Relaxed surfaces of CeMnO3 (Pnma)

Miller indices refer to the conventional cell with roughly a = 5.6 Å, b = 7.8 Å, c = 5.5 Å. A slab's termination, or an adsorbate's site, needn't be the most stable one. Unless it was free, the lattice is the bulk crystal's, which may come from another functional.

A (100) slab (8 Ce, 8 Mn and 24 O atoms, net moment 40 μB), relaxed in r2SCAN:
40
Lattice="5.4374 0 0 0 7.7173 0 0 0 26.3943" pbc="T T F"
O 0.939 4.011 8.023
O 0.939 7.565 8.023
Ce 0.102 1.929 8.632
O 3.2 5.788 8.718
Mn 2.644 3.923 8.91
Mn 2.644 7.653 8.91
O 2.364 1.929 8.986
Ce 0.033 5.788 9.131
O 4.295 0.345 9.917
O 4.295 3.513 9.917
O 1.639 4.213 10.736
O 1.639 7.363 10.736
Ce 2.84 1.929 11.404
O 4.959 5.788 11.595
Mn 0.016 3.869 11.738
Mn 0.016 7.707 11.738
O 0.497 1.929 11.817
Ce 2.685 5.788 12.115
O 3.876 0.352 12.823
O 3.876 3.506 12.823
O 1.158 4.211 13.572
O 1.158 7.365 13.572
Ce 5.403 1.929 14.279
O 3.216 5.788 14.577
Mn 2.735 0.011 14.656
Mn 2.735 3.848 14.656
O 2.241 1.929 14.799
Ce 0.121 5.788 14.99
O 4.358 0.354 15.658
O 4.358 3.505 15.658
O 1.576 4.204 16.477
O 1.576 7.372 16.477
Ce 2.752 1.929 17.263
O 5.083 5.788 17.408
Mn 5.362 0.064 17.484
Mn 5.362 3.795 17.484
O 0.481 1.929 17.677
Ce 2.821 5.788 17.762
O 3.657 0.152 18.372
O 3.657 3.706 18.372

A (120) slab (16 Ce, 16 Mn and 48 O atoms, net moment 80 μB), relaxed in r2SCAN:
80
Lattice="5.4374 0 0 0 13.893 0 0 0 28.215" pbc="T T F"
O 4.608 1.081 8.061
O 1.242 8.29 8.297
Ce 5.375 12.974 8.377
O 4.113 11.096 8.484
Mn 0.03 2.715 8.599
O 3.37 6.056 8.6
Mn 5.41 9.709 8.564
O 2.124 13.301 8.724
Ce 0.028 6.424 8.821
O 0.997 4.361 9.196
O 3.868 3.291 9.672
O 1.192 10.888 9.754
Ce 2.907 1.251 9.915
Mn 2.744 4.981 9.994
O 4.733 8.394 10.046
Mn 2.782 11.978 9.966
Ce 2.507 8.749 10.168
O 0.686 1.722 10.34
O 4.326 13.149 10.389
O 1.459 6.781 10.794
O 4.251 5.755 11.077
O 3.299 10.791 11.43
Ce 5.362 3.701 11.543
O 1.586 13.283 11.518
Mn 5.345 7.499 11.72
Mn 0.059 0.536 11.774
O 2.177 4.142 11.768
Ce 0.091 11.255 11.89
O 3.872 1.592 12.033
O 1.082 9.186 12.332
O 3.793 8.174 12.651
O 1.115 1.829 13.094
Ce 2.746 6.091 13.065
Mn 2.743 9.882 13.246
O 4.92 13.228 13.196
Mn 2.699 2.918 13.314
O 0.486 6.539 13.363
Ce 2.667 13.614 13.523
O 4.285 4.007 13.625
O 1.66 11.531 14.016
O 4.378 10.599 14.199
O 1.566 4.23 14.59
Ce 5.386 8.517 14.692
O 3.204 1.698 14.852
Mn 5.418 5.32 14.901
O 2.202 8.902 15.019
Mn 0.024 12.248 14.97
Ce 0.027 2.146 15.15
O 3.834 6.408 15.121
O 1.075 0.063 15.564
O 3.8 12.944 15.883
O 1.153 6.645 16.182
Ce 2.81 10.875 16.325
O 4.895 4.095 16.447
Mn 2.778 7.701 16.441
Mn 2.626 0.738 16.495
Ce 2.643 4.537 16.672
O 4.304 8.847 16.697
O 0.58 11.339 16.785
O 1.533 2.483 17.138
O 4.178 1.457 17.421
O 1.608 8.981 17.826
O 3.405 6.515 17.875
Ce 5.226 13.382 18.047
Mn 0.026 3.257 18.221
Mn 0.064 10.152 18.249
O 2.014 13.736 18.169
Ce 0.189 6.987 18.3
O 1.149 4.946 18.543
O 3.911 11.243 18.461
O 3.716 3.876 19.019
Ce 2.746 1.813 19.394
O 4.843 8.829 19.491
O 0.651 2.182 19.615
Mn 2.749 5.523 19.616
O 1.395 11.035 19.731
Mn 2.691 12.422 19.651
Ce 2.657 9.156 19.838
O 3.96 13.84 19.918
O 1.889 7.157 20.154
